Relaxed crystal structures

Cu2InBTe4 (I-4), relaxed in r2SCAN:
{"group": "I-4", "cell": {"a": 5.94, "c": 11.728}, "sites": [["Cu", "2a", 0, 0, 0], ["Cu", "2c", 0, 0.5, 0.25], ["In", "2b", 0, 0, 0.5], ["B", "2d", 0, 0.5, 0.75], ["Te", "8g", 0.2104, 0.254, 0.8602]]}

LiCuAl2O4 (I-4), relaxed in r2SCAN:
{"group": "I-4", "cell": {"a": 4.462, "c": 8.417}, "sites": [["Cu", "2a", 0, 0, 0], ["Li", "2c", 0, 0.5, 0.25], ["Al", "2b", 0, 0, 0.5], ["Al", "2d", 0, 0.5, 0.75], ["O", "8g", 0.2578, 0.3037, 0.8712]]}
